Relaxed structures: amorphous SiO2/HfO2 with an oxide layer of 75% B and 25% Th

Each slab has the added oxide between SiO2 below and HfO2 above. Learned potentials melted, quenched and relaxed it. DFT then relaxed only its middle, for up to 12 steps.

A slab (B6Hf24O109Si24Th2), relaxed in r2SCAN:
165
Lattice="10.5 0 0 0 10.5 0 0 0 29" pbc="T T F"
O 2.17 0.05 5.331
O 9.89 1.242 5.291
O 4.675 0.869 5.356
O 7.197 1.579 5.534
O 4.207 8.718 5.693
O 5.341 3.475 5.812
Si 0.76 0.581 5.984
Si 3.661 10.243 5.961
Si 5.706 1.906 6.076
O 4.379 6.017 6.07
O 2.787 3.875 6.173
Si 8.631 1.666 6.284
Si 4.265 4.461 6.525
Si 4.683 7.5 6.683
O 0.191 9.733 6.691
O 0.354 4.46 6.841
O 1.183 1.843 6.909
O 8.65 3.185 6.873
O 6.298 7.531 6.945
Si 1.56 3.396 7.12
O 8.454 5.859 7.248
O 8.646 0.603 7.526
Si 9.352 4.511 7.477
O 3.704 10.429 7.586
O 5.608 1.663 7.693
Si 7.62 7.162 7.832
O 8.622 8.437 7.829
Si 9.533 9.768 7.833
O 3.813 7.754 8.039
O 4.452 4.374 8.15
Si 4.726 0.668 8.616
O 2.054 3.38 8.666
O 9.582 4.357 9.073
Si 3.226 4.338 9.229
O 2.574 5.81 9.235
O 10.297 9.965 9.234
O 5.724 10.113 9.342
O 7.098 6.821 9.367
Si 3.315 7.217 9.458
O 3.887 1.409 9.761
O 10.379 6.657 10.139
O 2.178 8.082 10.214
Si 10.057 5.078 10.436
O 4.622 7.097 10.372
O 3.795 4.051 10.686
Si 6.2 7.087 10.714
Si 0.286 10.265 10.729
O 1.771 0.383 10.83
Si 5.897 9.986 10.957
Si 0.891 7.53 11.064
Si 3.296 0.793 11.163
O 0.809 4.463 11.273
O 6.579 8.571 11.286
O 6.939 0.656 11.434
O 9.733 0.824 11.38
O 8.794 4.989 11.46
O 0.17 8.89 11.573
O 4.398 10.154 11.584
O 6.307 6.072 11.948
Si 8.311 1.064 12.142
O 3.399 1.98 12.237
Si 3.749 3.544 12.207
O 1.299 6.65 12.359
O 8.447 2.607 12.542
O 5.192 3.842 12.852
Si 8.762 4.18 12.856
Si 1.161 5.075 12.889
O 2.567 4.223 13.099
Si 6.031 5.188 13.288
O 8.566 0.205 13.512
O 10.277 4.288 13.512
O 1.901 0.241 13.652
O 7.53 4.712 13.74
Th 0.277 1.508 14.184
B 7.851 9.836 14.364
O 5.159 5.861 14.46
O 6.521 9.951 14.523
O 1.526 5.781 14.595
O 10.458 7.513 14.743
B 1.271 7.147 14.771
O 8.571 8.86 14.944
B 9.95 8.756 15.025
O 2.339 7.93 15.133
O 4.391 0.12 15.228
B 5.713 0.386 15.169
O 9.224 2.397 15.293
O 0.228 9.784 15.41
Hf 2.536 10.046 15.4
O 6.284 1.522 15.669
O 1.566 1.41 16.041
Th 3.551 5.653 15.99
Hf 7.689 2.626 16.478
O 7.259 4.564 16.555
O 4.563 4.118 17.46
O 2.748 9.722 17.466
O 2.06 3.772 17.613
O 4.64 6.666 17.59
O 2.111 6.806 17.713
O 8.623 1.499 17.861
Hf 0.956 1.927 17.908
O 10.07 3.637 17.86
O 10.096 7.018 17.995
O 5.67 9.687 17.983
Hf 6.256 5.334 18.052
O 0.227 10.467 18.11
O 6.92 7.41 18.195
Hf 0.815 5.261 18.343
Hf 1.064 8.634 18.289
B 6.57 8.773 18.47
O 6.783 3.154 18.596
O 2.683 1.629 18.962
Hf 3.591 3.542 19.135
Hf 3.964 10.152 19.085
O 7.695 9.188 19.236
Hf 9.073 0.193 19.368
B 6.482 2.11 19.447
O 7.836 5.316 19.367
Hf 3.635 6.889 19.404
Hf 8.677 7.188 19.401
Hf 8.8 3.43 19.454
O 5.171 1.744 19.694
O 2.424 5.171 19.66
O 2.467 8.642 19.668
O 4.993 5.199 19.819
O 10.306 1.868 19.852
O 10.204 5.137 19.945
O 4.945 8.499 19.915
O 10.165 8.733 19.866
O 7.572 1.626 20.105
O 3.817 3.441 21.513
O 9.068 3.434 21.509
O 3.81 6.95 21.517
O 9.062 6.944 21.51
O 3.808 10.447 21.514
O 9.059 10.445 21.508
O 1.096 3.442 21.701
O 6.345 3.442 21.701
O 1.088 6.944 21.708
O 6.337 6.945 21.711
O 1.086 10.445 21.708
O 6.336 10.443 21.71
Hf 5.224 1.694 21.997
Hf 10.474 1.694 21.994
Hf 5.228 5.191 21.998
Hf 10.479 5.19 21.992
Hf 5.221 8.696 22.002
Hf 10.473 8.695 21.994
Hf 2.561 3.442 23.096
Hf 7.813 3.439 23.092
Hf 2.559 6.944 23.099
Hf 7.812 6.942 23.095
Hf 2.557 10.445 23.098
Hf 7.809 10.443 23.094
O 1.41 1.697 23.523
O 3.852 1.695 23.471
O 6.662 1.696 23.522
O 9.102 1.689 23.467
O 1.415 5.191 23.522
O 3.856 5.193 23.467
O 6.668 5.19 23.522
O 9.107 5.189 23.46
O 1.41 8.695 23.521
O 3.851 8.7 23.474
O 6.663 8.693 23.525
O 9.103 8.694 23.465

A slab (B6Hf24O109Si24Th2), relaxed in r2SCAN:
165
Lattice="10.5 0 0 0 10.5 0 0 0 29" pbc="T T F"
O 2.688 8.373 5.38
O 5.634 8.903 5.42
O 8.114 7.74 5.477
O 8.917 5.226 5.712
O 0.233 7.231 5.702
O 9.83 2.774 5.925
O 2.514 5.866 6.05
O 7.098 3.295 6.129
Si 9.237 6.753 6.14
Si 4.132 8.754 6.082
O 1.936 1.716 6.2
Si 1.753 7.309 6.228
Si 7.04 8.724 6.224
O 4.581 2.198 6.39
Si 8.638 3.799 6.426
O 4.945 4.82 6.371
O 7.721 10.191 6.443
O 3.812 10.216 6.69
O 10.269 0.332 6.796
Si 0.407 1.832 6.752
Si 5.612 3.394 6.794
Si 3.354 1.25 6.901
Si 3.883 5.871 6.945
O 4.424 7.41 6.97
Si 8.854 0.055 7.556
O 6.888 8.104 7.746
O 9.16 6.843 7.763
O 1.863 7.658 7.847
O 8.757 3.938 8.053
O 0.353 2.418 8.29
O 8.46 1.379 8.406
O 5.71 3.415 8.398
O 3.043 1.366 8.47
O 3.432 5.638 8.5
Si 8.254 7.881 8.617
O 9.001 9.326 8.6
Si 9.342 2.672 8.884
Si 2.546 6.866 9.125
Si 2.435 2.551 9.599
O 1.538 3.961 9.693
O 3.53 7.951 9.803
Si 5.376 2.855 9.882
O 5.651 1.256 9.951
O 8.124 7.136 10.04
B 0.901 5.089 10.106
O 3.822 3.11 10.219
O 1.553 6.292 10.222
O 10.064 5.192 10.378
O 1.596 1.581 10.529
O 9.215 2.434 10.486
O 6.289 3.465 11.063
Si 8.974 6.199 11.085
Si 3.667 8.742 11.198
O 5.124 9.523 11.193
Si 5.861 0.465 11.346
O 2.329 9.681 11.308
Si 1.42 0.473 11.649
O 7.508 0.509 11.589
Si 8.982 1.27 11.626
O 10.287 0.263 11.709
O 8.115 5.092 11.855
O 9.501 7.312 12.166
Si 6.715 4.436 12.288
O 5.676 5.651 12.356
O 3.67 7.702 12.413
O 4.986 1.182 12.566
O 2.118 1.122 12.981
O 9.064 2.127 12.994
O 3.005 4.914 13.323
Si 3.635 0.986 13.541
Hf 4.451 6.405 13.604
O 6.831 3.725 13.775
Si 9.307 7.495 13.763
O 3.739 9.92 14.03
B 8.693 2.027 14.271
O 8.172 6.46 14.277
O 0.256 6.996 14.384
B 2.461 5.051 14.505
O 9.023 8.919 14.467
O 3.875 2.04 14.729
O 7.997 0.957 14.776
B 4.75 9.427 14.775
O 4.964 8.084 14.907
O 9.021 3.045 15.139
O 1.251 4.65 15.063
O 5.758 5.701 15.262
O 3.112 6.029 15.331
Hf 7.693 4.914 15.391
O 5.589 10.262 15.415
Th 5.894 1.898 15.614
Si 0.435 6.035 15.63
Hf 8.54 9.943 16.122
O 9.686 5.247 16.246
O 10.359 0.616 16.403
Hf 5.824 7.133 16.637
B 3.219 5.856 16.715
Th 0.168 3.105 16.789
O 6.688 3.586 16.786
O 1.206 6.797 16.831
B 1.113 0.398 16.909
O 7.232 8.536 16.851
O 3.023 4.625 17.197
O 7.445 5.996 17.234
O 1.854 1.515 17.278
O 1.723 9.745 17.305
O 7.414 0.697 17.365
O 3.791 6.939 17.396
O 9.59 8.81 17.728
O 4.745 1.317 17.984
O 9.011 3.615 18.344
Hf 0.824 8.061 18.276
O 0.972 4.055 18.688
Hf 6.874 4.068 18.701
Hf 8.04 7.579 18.673
Hf 3.119 0.477 18.774
O 5.914 7.28 18.784
Hf 6.407 0.457 19.007
O 5.022 4.54 18.989
O 10.04 6.689 19.063
O 4.673 9.598 19.128
Hf 3.127 4.123 19.158
Hf 4.088 7.652 19.368
Hf 9.89 4.777 19.63
O 2.249 8.975 19.6
O 2.618 2.191 19.736
O 6.979 2.277 19.706
O 7.824 5.618 19.744
O 2.59 5.995 19.737
O 7.474 9.302 19.663
O 3.659 0.526 21.369
O 8.909 0.528 21.368
O 3.655 4.036 21.367
O 8.906 4.028 21.369
O 3.661 7.528 21.367
O 8.909 7.531 21.366
O 1.133 0.53 21.564
O 6.383 0.529 21.56
O 1.13 4.029 21.564
O 6.38 4.03 21.563
O 1.136 7.531 21.558
O 6.385 7.531 21.566
Hf 2.246 2.28 21.853
Hf 7.497 2.28 21.853
Hf 2.248 5.781 21.851
Hf 7.496 5.78 21.852
Hf 2.252 9.281 21.852
Hf 7.501 9.28 21.854
Hf 10.166 7.529 22.948
Hf 4.917 0.528 22.951
Hf 10.164 0.527 22.952
Hf 4.909 4.03 22.95
Hf 10.16 4.028 22.953
Hf 4.914 7.529 22.952
O 3.62 2.285 23.322
O 8.869 2.28 23.326
O 3.617 5.783 23.327
O 8.87 5.783 23.323
O 3.625 9.279 23.327
O 8.875 9.281 23.326
O 0.809 2.279 23.38
O 6.06 2.278 23.376
O 0.81 5.78 23.374
O 6.059 5.778 23.377
O 0.816 9.278 23.375
O 6.066 9.281 23.378

A slab (B6Hf24O109Si24Th2), relaxed in r2SCAN:
165
Lattice="10.5 0 0 0 10.5 0 0 0 29" pbc="T T F"
O 8.064 9.692 5.182
O 6.904 7.275 5.423
O 8.141 2.042 5.623
O 1.685 6.778 5.693
O 9.667 7.594 5.697
O 1.143 9.414 5.687
O 4.306 6.373 5.819
Si 8.178 8.204 5.887
O 1.596 1.596 6.001
O 2.412 4.269 6.061
Si 8.206 0.493 6.177
Si 0.683 7.931 6.221
Si 2.838 5.842 6.346
O 10.346 3.455 6.375
Si 5.647 7.048 6.475
Si 0.858 0.258 6.569
Si 1.409 3.101 6.634
O 9.749 0.4 6.691
Si 8.802 3.103 6.7
O 8.108 4.556 6.875
O 5.395 8.51 7.205
O 6.993 0.261 7.271
O 7.948 8.412 7.508
O 6.148 6.028 7.623
O 2.857 6.079 7.94
O 0.767 7.976 7.851
Si 6.639 9.309 7.94
O 8.52 2.298 8.096
O 1.36 10.481 8.091
O 1.627 2.932 8.221
Si 7.375 5.182 8.192
Si 0.899 9.18 8.942
O 6.852 3.969 9.126
O 8.234 6.179 9.145
Si 7.566 2.539 9.446
Si 3.33 5.728 9.483
O 6.335 9.377 9.495
Si 1.842 3.22 9.785
O 10.179 9.811 9.851
O 6.514 1.393 9.961
O 2.155 4.765 9.986
O 4.824 5.237 9.977
O 1.976 8.874 10.053
O 4.168 0.203 10.369
Si 5.773 0.032 10.473
O 3.081 2.449 10.451
O 3.312 6.973 10.454
O 0.513 2.789 10.573
O 8.438 2.732 10.783
Si 8.485 6.058 10.752
O 9.682 4.997 10.868
Si 3.147 1.074 11.284
Si 9.764 3.47 11.286
Si 2.328 7.894 11.285
Si 0.193 10.315 11.331
O 1.645 0.532 11.442
O 7.101 5.487 11.427
Si 5.466 5.697 11.431
O 9.156 7.392 11.408
O 1.062 6.927 11.722
O 5.46 7.273 11.809
B 10.422 7.703 11.847
O 9.557 0.713 12.023
O 5.889 9.855 11.969
O 0.317 8.973 12.209
O 3.305 8.671 12.341
Si 4.938 8.6 12.541
O 4.648 4.872 12.59
O 3.798 1.286 12.766
O 9.909 3.434 12.917
B 9.475 0.902 13.388
O 2.133 4.053 13.55
Si 3.65 4.501 13.842
O 8.206 1.037 13.899
O 8.734 5.348 13.852
B 9.284 4.108 13.951
O 9.153 8.381 13.994
O 5.259 8.615 14.111
O 0.071 0.909 14.184
Si 4.308 1.539 14.287
B 7.452 5.451 14.413
O 5.822 1.103 14.639
O 4.198 3.132 14.611
O 6.8 4.257 14.6
O 6.897 6.64 14.745
O 3.695 5.752 14.927
Th 7.419 9.38 14.867
Th 1.156 2.588 15.061
O 9.269 3.369 15.113
O 0.518 7.237 15.084
B 9.829 7.896 15.079
Hf 7.324 2.447 15.219
O 3.329 0.768 15.348
Hf 5.185 6.97 15.856
O 9.092 8.207 16.248
O 1.464 4.435 16.298
Hf 1.944 6.456 16.251
O 3.394 8.024 16.353
O 8.032 0.912 16.539
O 5.952 8.755 16.505
Hf 4.155 9.94 16.715
O 6.48 2.679 17.099
O 0.526 2.24 17.346
B 7.03 1.343 17.526
O 5.681 6.131 17.501
O 5.848 0.451 17.664
O 0.681 6.972 17.726
O 0.333 9.817 17.87
O 2.75 5.59 18.097
Hf 9.521 8.041 18.238
O 3.117 10.454 18.204
Hf 9.71 0.906 18.276
Hf 1.768 3.754 18.276
O 3.551 2.918 18.485
O 7.664 1.533 18.82
O 8.252 6.652 18.813
O 8.417 9.648 18.826
Hf 5.412 2.82 18.973
Hf 6.419 6.411 19.316
Hf 1.707 6.609 19.505
Hf 1.701 9.798 19.451
Hf 6.603 10.089 19.5
O 2.841 8.19 19.613
O 0.791 4.693 19.712
O 5.789 8.271 19.797
O 0.285 0.987 19.888
O 5.65 4.596 19.857
O 0.254 8.163 19.936
O 5.36 1.139 20.029
O 1.558 2.932 21.584
O 6.813 2.929 21.592
O 1.562 6.428 21.583
O 6.813 6.422 21.588
O 1.558 9.925 21.583
O 6.807 9.931 21.59
O 4.283 2.928 21.777
O 9.534 2.932 21.788
O 4.285 6.428 21.785
O 9.534 6.432 21.78
O 4.281 9.931 21.785
O 9.527 9.928 21.775
Hf 0.143 1.178 22.064
Hf 5.398 1.18 22.075
Hf 0.148 4.682 22.069
Hf 5.4 4.677 22.071
Hf 0.147 8.182 22.065
Hf 5.396 8.179 22.072
Hf 2.81 2.928 23.168
Hf 8.061 2.929 23.178
Hf 2.81 6.427 23.171
Hf 8.063 6.428 23.173
Hf 2.807 9.928 23.17
Hf 8.061 9.928 23.172
O 1.511 1.178 23.536
O 1.512 4.683 23.546
O 6.764 4.678 23.55
O 1.514 8.18 23.54
O 6.766 8.178 23.542
O 3.952 1.183 23.596
O 6.764 1.182 23.551
O 9.206 1.174 23.591
O 3.954 4.674 23.591
O 9.208 4.683 23.596
O 3.955 8.178 23.596
O 9.209 8.181 23.593

A slab (B6Hf24O109Si24Th2), relaxed in r2SCAN:
165
Lattice="10.5 0 0 0 10.5 0 0 0 29" pbc="T T F"
O 3.106 8.949 5.218
O 0.48 10.253 5.247
O 5.95 8.423 5.37
O 4.925 0.256 5.699
O 8.492 9.428 5.806
O 8.967 1.576 5.948
Si 4.584 9.181 5.896
Si 1.683 9.349 5.941
O 7.892 6.78 6.045
Si 9.61 0.079 6.126
Si 7.364 8.308 6.214
O 0.907 7.991 6.335
O 6.48 2.259 6.462
O 8.209 4.13 6.638
O 10.202 5.732 6.757
Si 5.309 1.259 6.903
Si 8.014 2.541 6.87
Si 8.597 5.654 6.989
O 3.987 2.076 7.272
O 2.145 10.183 7.253
Si 0.682 6.831 7.413
O 4.511 8.769 7.49
O 10.131 0.107 7.683
O 2.105 6.207 7.785
O 7.072 8.589 7.797
Si 1.116 0.447 8.247
O 5.833 0.377 8.166
O 1.533 2.036 8.232
O 8.243 2.182 8.442
Si 5.747 9.278 8.436
Si 3.064 2.583 8.47
O 3.358 4.165 8.537
O 8.265 6.064 8.538
O 0.012 7.313 8.818
Si 2.675 5.5 9.105
Si 9.194 6.819 9.66
O 0.966 10.33 9.719
O 3.825 6.435 9.774
O 8.404 10.476 9.827
Si 8.247 1.583 9.93
O 3.471 1.924 9.896
O 5.514 8.607 9.869
O 1.535 5.081 10.128
O 3.001 8.892 10.201
Si 4.196 7.856 10.438
O 8.385 7.984 10.432
O 6.897 1.842 10.801
O 9.466 2.163 10.847
O 9.739 5.871 10.879
Si 1.818 9.704 10.916
Si 8.234 9.458 11.066
Si 0.644 5.308 11.446
Si 3.376 1.627 11.489
O 2.287 0.454 11.805
O 6.863 9.88 11.834
O 4.718 0.844 11.884
O 1.088 8.593 11.867
Si 6.295 0.899 12
O 4.374 7.675 12.042
O 0.412 3.841 12.144
O 9.347 9.769 12.202
O 3.097 2.951 12.344
O 6.337 6.314 12.343
Si 9.873 2.588 12.352
O 1.6 5.899 12.624
B 5.3 7.008 12.883
Si 10.364 8.794 12.97
O 0.19 1.493 13.213
O 8.671 3.091 13.274
B 6.932 5.454 13.265
O 9.605 7.404 13.29
O 6.637 1.522 13.446
O 6.385 4.206 13.428
Hf 2.205 4.132 13.68
Si 7.228 2.923 13.992
O 8.018 5.83 13.967
O 4.998 7.029 14.174
B 8.617 7.054 14.212
Th 2.856 7.765 14.243
O 0.656 9.275 14.265
Si 0.674 1.783 14.76
O 0.812 3.39 14.822
O 2.892 5.548 14.903
O 2.188 1.138 15.006
O 3.965 9.452 15.092
O 3.539 3.088 15.175
O 8.318 7.803 15.275
B 3.356 1.751 15.429
O 7.221 2.886 15.6
O 10.306 1.039 15.86
O 4.275 1.046 16.147
O 1.859 8.019 16.203
B 4.241 10.154 16.202
Hf 0.567 9.711 16.305
Hf 3.564 4.674 16.641
O 7.571 5.504 16.921
Hf 7.867 7.899 17.283
O 9.506 9.335 17.338
Hf 7.085 3.513 17.431
O 3.948 6.436 17.407
O 4.4 9.513 17.42
B 8.796 5.412 17.528
O 1.931 4.391 17.568
O 7.019 9.745 17.682
O 5.248 4.19 17.769
O 9.472 6.536 17.812
O 9.088 4.122 17.924
O 1.767 10.035 17.858
Hf 2.877 8.036 18.04
O 6.307 7.376 18.476
O 7.926 1.992 18.674
O 1.496 7.1 18.948
Hf 8.513 10.404 18.952
O 2.788 2.261 19.079
Hf 5.46 9.242 19.159
Hf 5.234 5.846 19.336
O 8.443 8.356 19.298
Hf 1.836 3.912 19.445
Hf 1.853 0.645 19.568
O 0.252 2.31 19.629
O 4.204 7.679 19.602
Hf 9.071 3.284 19.805
O 7.05 4.71 19.915
O 3.53 4.88 20.042
Th 10.197 7.396 19.956
O 10.463 10.034 20.02
O 3.551 10.138 20.006
O 10.463 4.858 20.108
O 6.929 10.223 20.145
O 1.8 1.026 21.713
O 5.301 1.026 21.717
O 8.801 1.027 21.716
O 1.802 6.278 21.722
O 5.301 6.274 21.72
O 8.805 6.278 21.719
O 5.303 3.747 21.913
O 1.805 3.75 21.912
O 8.804 3.75 21.916
O 1.804 8.998 21.915
O 5.305 8.997 21.911
O 8.803 8.998 21.913
Hf 0.054 4.865 22.204
Hf 3.554 4.864 22.202
Hf 7.054 4.862 22.201
Hf 0.053 10.113 22.198
Hf 3.555 10.111 22.197
Hf 7.055 10.113 22.2
Hf 1.804 2.275 23.299
Hf 5.303 2.275 23.303
Hf 8.804 2.275 23.302
Hf 1.803 7.527 23.307
Hf 5.303 7.526 23.303
Hf 8.803 7.527 23.304
O 0.053 0.98 23.669
O 3.553 0.979 23.667
O 7.054 0.979 23.674
O 0.056 3.421 23.726
O 3.553 3.421 23.727
O 7.052 3.421 23.728
O 0.052 6.232 23.678
O 3.555 6.23 23.675
O 7.054 6.23 23.673
O 0.053 8.674 23.726
O 3.555 8.672 23.727
O 7.052 8.672 23.727

A slab (B6Hf24O109Si24Th2), relaxed in r2SCAN:
165
Lattice="10.5 0 0 0 10.5 0 0 0 29" pbc="T T F"
O 5.563 3.87 5.346
O 8.309 4.967 5.36
O 2.836 3.386 5.58
O 0.028 6.51 5.619
O 0.514 9.245 5.735
O 0.252 3.848 5.843
O 1.137 1.319 6.038
Si 7.028 4.199 6.048
Si 9.777 5.136 6.082
O 6.629 0.207 6.24
Si 4.324 3.213 6.222
O 9.182 0.542 6.259
O 7.637 2.713 6.256
Si 1.472 2.885 6.316
O 4.456 1.588 6.351
Si 0.607 7.782 6.45
O 4.326 9.26 6.399
Si 0.201 0.11 6.571
Si 5.103 0.162 6.792
Si 7.81 1.194 6.756
O 2.194 7.564 6.768
O 6.644 5.121 7.343
Si 3.623 8.075 7.338
O 4.365 4.037 7.644
O 4.559 6.758 7.552
O 9.522 5.233 7.669
O 10.154 7.907 7.773
O 1.792 2.909 7.908
Si 5.218 5.362 8.111
O 0.399 10.289 8.192
O 5.194 0.178 8.4
O 7.838 1.337 8.357
O 3.38 8.829 8.764
Si 10.381 8.952 9.005
Si 9.385 4.699 9.182
O 8.002 3.866 9.393
Si 1.508 3.143 9.466
Si 4.463 9.759 9.537
O 10.465 3.576 9.575
Si 7.674 2.289 9.675
O 5.386 5.385 9.688
O 9.099 9.347 9.914
O 0.855 8.114 9.991
O 2.373 4.393 10.06
O 6.155 2.16 10.218
O 9.629 5.981 10.162
O 1.715 1.812 10.339
O 5.558 8.81 10.258
O 3.674 0.071 10.65
O 8.615 1.849 10.941
Si 0.149 6.982 10.938
Si 5.397 5.482 11.297
Si 2.795 1.198 11.407
Si 2.421 5.046 11.541
Si 9.012 9.22 11.539
O 3.865 2.438 11.588
Si 5.461 2.553 11.634
O 1.327 6.231 11.699
O 6.332 6.731 11.707
Si 6.08 8.349 11.719
O 3.867 5.703 11.8
O 5.91 4.086 11.953
O 9.786 7.871 11.996
O 7.485 9.149 11.979
O 9.791 10.484 12.254
Si 9.25 1.539 12.379
O 2.084 0.601 12.7
O 1.996 4.002 12.686
O 5.887 1.48 12.765
O 10.36 2.54 12.949
O 5.127 8.714 12.93
B 6.793 0.985 13.615
O 8.123 1.449 13.571
Si 0.827 3.606 13.733
O 10.38 4.942 14.034
O 2.582 8.17 14.201
Th 1.069 9.94 14.432
B 0.416 6.082 14.538
O 6.565 0.083 14.598
O 10.338 7.312 14.614
B 2.768 6.928 14.653
O 9.157 9.322 14.796
O 1.761 5.998 14.958
O 4.005 6.459 14.987
B 9.137 7.963 14.991
O 1.577 3.139 15.076
Th 4.901 8.897 15.093
O 3.22 0.081 15.27
O 10.251 1.176 15.637
O 8.147 7.272 15.58
O 4.98 3.369 15.732
Hf 8.311 0.596 15.834
Hf 3.549 4.668 16.099
O 7.058 2.164 16.246
O 1.098 9.16 16.509
B 3.18 0.029 16.647
B 5.978 2.923 16.596
Hf 0.77 2.461 16.936
O 6.316 8.798 16.904
O 9.707 3.575 17.207
O 3.902 9.495 17.199
O 2.502 0.969 17.366
O 2.142 4.036 17.507
O 4.435 5.629 17.463
Hf 7.734 7.395 17.545
O 8.752 10.185 17.49
O 5.79 3.34 17.929
O 7.605 5.459 17.977
O 9.545 7.508 18.217
Hf 0.728 8.399 18.239
O 5.766 0.71 18.381
O 1.932 6.911 18.584
O 0.507 1.655 18.826
Hf 5.41 9.347 18.756
Hf 8.837 4.012 18.894
O 6.127 7.367 19
Hf 5.645 5.447 19.063
O 8.14 2.103 19.189
Hf 8.992 0.344 19.34
Hf 2.027 5.128 19.255
Hf 2.34 0.856 19.47
Hf 5.758 2.192 19.578
O 0.354 9.725 19.728
O 3.756 2.101 19.766
O 0.171 4.467 19.771
O 3.625 9.72 19.789
O 7.352 9.705 19.814
O 3.875 4.709 19.882
O 6.972 4.124 19.961
O 2.005 0.489 21.481
O 5.51 0.486 21.481
O 9.008 0.49 21.482
O 2.014 5.739 21.495
O 5.513 5.738 21.495
O 9.015 5.743 21.501
O 2.009 3.212 21.686
O 5.512 3.211 21.683
O 9.011 3.216 21.689
O 2.013 8.459 21.678
O 5.511 8.457 21.679
O 9.012 8.462 21.687
Hf 0.262 4.33 21.982
Hf 3.761 4.327 21.975
Hf 7.261 4.33 21.98
Hf 0.263 9.578 21.963
Hf 3.762 9.576 21.961
Hf 7.26 9.575 21.965
Hf 2.008 1.737 23.069
Hf 5.509 1.737 23.068
Hf 9.008 1.737 23.071
Hf 2.015 6.993 23.076
Hf 5.512 6.991 23.077
Hf 9.014 6.994 23.083
O 0.257 0.443 23.438
O 3.76 0.444 23.433
O 7.258 0.443 23.438
O 3.765 5.696 23.45
O 0.259 2.884 23.504
O 3.759 2.885 23.498
O 7.258 2.884 23.502
O 0.269 5.697 23.458
O 7.262 5.696 23.455
O 0.266 8.14 23.497
O 3.763 8.141 23.497
O 7.26 8.139 23.498

A slab (B6Hf24O109Si24Th2), relaxed in r2SCAN:
165
Lattice="10.5 0 0 0 10.5 0 0 0 29" pbc="T T F"
O 8.124 0.929 5.288
O 7.974 6.078 5.432
O 9.106 3.44 5.489
O 7.489 8.835 5.505
O 5.513 0.102 5.602
O 0.269 1.223 5.56
Si 9.298 1.867 5.926
Si 7.098 10.354 5.95
O 2.879 0.58 6.101
O 4.642 2.486 6.193
Si 8.251 4.642 6.211
O 5.643 7.14 6.226
Si 7.268 7.373 6.186
O 6.774 4.021 6.411
O 4.247 4.987 6.448
O 1.047 9.253 6.365
Si 1.318 0.357 6.481
Si 4.408 0.924 6.485
O 2.831 7.26 6.544
Si 5.257 3.793 6.88
Si 4.265 6.544 6.868
Si 1.547 7.996 7.271
O 9.171 1.807 7.547
O 7.22 0.104 7.562
O 9.016 5.047 7.6
O 0.276 7.023 7.554
O 8.074 7.434 7.619
O 1.049 0.831 8.018
O 4.71 0.629 8.075
Si 9.333 6.546 8.174
O 5.75 8.758 8.379
O 5.366 3.629 8.492
O 4.401 6.579 8.49
Si 6.03 10.327 8.616
Si 10.263 1.562 8.699
O 2.059 8.61 8.679
O 0.258 3.139 8.947
O 2.837 3.448 9.052
Si 5.225 7.577 9.389
Si 4.34 3.219 9.687
O 9.131 6.832 9.782
Si 1.454 3.607 9.907
O 6.681 0.383 9.966
O 6.45 6.801 10.085
O 9.813 1.097 10.18
Si 2.561 8.575 10.236
O 4.32 1.748 10.396
O 4.108 8.095 10.41
O 1.389 5.109 10.492
Si 7.865 7.245 10.74
O 2.662 10.122 10.739
O 4.82 4.204 10.897
O 1.332 2.554 11.169
O 1.635 7.605 11.152
O 7.623 8.802 11.151
Si 3.869 0.512 11.356
Si 6.754 10.155 11.406
Si 10.435 1.802 11.537
Si 1.76 6.082 11.767
O 5.163 10.074 11.76
O 8.065 6.444 12.119
O 9.434 2.852 12.25
O 3.348 5.931 12.152
Si 4.466 4.812 12.335
O 0.223 0.55 12.489
O 7.522 0.458 12.568
O 3.344 1.146 12.744
O 0.934 5.652 13.066
O 5.721 5.53 13.154
Si 7.364 5.7 13.348
O 5.817 1.868 13.404
B 9.163 3.525 13.419
O 3.934 3.664 13.353
O 7.98 4.232 13.457
B 7.037 1.269 13.576
B 0.572 10.46 13.603
Si 4.25 2.098 13.671
O 1.311 9.307 13.787
O 9.932 3.464 14.551
O 7.799 1.472 14.667
O 7.427 6.598 14.717
O 0.273 0.292 14.957
Hf 0.962 5.288 15.083
B 1.093 9.583 15.134
O 3.805 1.672 15.172
O 9.744 6.339 15.235
O 2.706 6.208 15.26
B 8.638 7.074 15.379
Th 4.761 5.989 15.737
O 1.824 3.615 15.857
O 5.066 3.526 15.984
O 8.58 8.227 16.095
Th 9.215 2.008 16.242
B 4.168 2.496 16.171
O 1.497 8.974 16.206
O 5.038 7.917 16.567
O 3.805 2.29 17.495
O 0.694 5.366 17.458
O 6.499 5.353 17.548
O 10.301 0.13 17.706
O 7.289 2.52 17.679
O 7.108 10.341 17.726
O 0.029 2.742 17.839
Hf 1.867 3.69 17.804
O 3.719 4.957 17.765
Hf 8.813 9.132 17.875
Hf 5.616 3.567 18.032
O 3.61 9.916 18.049
Hf 5.551 8.954 18.169
Hf 1.672 9.075 18.181
O 7.414 7.937 18.647
O 10.351 8.01 18.58
O 2.228 7.375 18.993
Hf 0.247 6.152 19.213
O 2.003 2.188 19.323
Hf 7.008 6.153 19.322
Hf 3.67 0.99 19.352
Hf 7.234 1.143 19.399
Hf 0.047 1.3 19.428
Hf 3.646 6.064 19.434
O 5.135 7.373 19.376
O 5.379 2.158 19.509
O 8.891 5.433 19.645
O 8.852 2.206 19.809
O 5.417 4.807 19.842
O 1.85 4.893 19.808
O 1.726 10.23 19.825
O 8.823 10.151 19.81
O 5.42 10.176 19.866
O 0.113 0.824 21.491
O 3.612 0.831 21.487
O 7.113 0.831 21.489
O 0.116 6.074 21.494
O 3.613 6.082 21.492
O 7.112 6.083 21.494
O 0.115 3.548 21.685
O 3.614 3.556 21.688
O 7.117 3.557 21.682
O 0.113 8.798 21.675
O 3.614 8.805 21.689
O 7.112 8.805 21.688
Hf 1.863 4.669 21.977
Hf 5.365 4.673 21.973
Hf 8.867 4.671 21.976
Hf 1.862 9.918 21.969
Hf 5.363 9.921 21.974
Hf 8.864 9.92 21.97
Hf 0.113 2.08 23.076
Hf 3.612 2.083 23.073
Hf 7.114 2.087 23.072
Hf 0.113 7.335 23.074
Hf 3.613 7.333 23.078
Hf 7.113 7.337 23.079
O 1.862 0.788 23.441
O 5.36 0.793 23.444
O 8.862 0.79 23.442
O 1.866 6.041 23.448
O 5.362 6.042 23.447
O 8.864 6.043 23.447
O 1.861 3.23 23.505
O 5.366 3.233 23.497
O 8.864 3.232 23.502
O 1.858 8.483 23.5
O 5.364 8.484 23.506
O 8.867 8.485 23.498
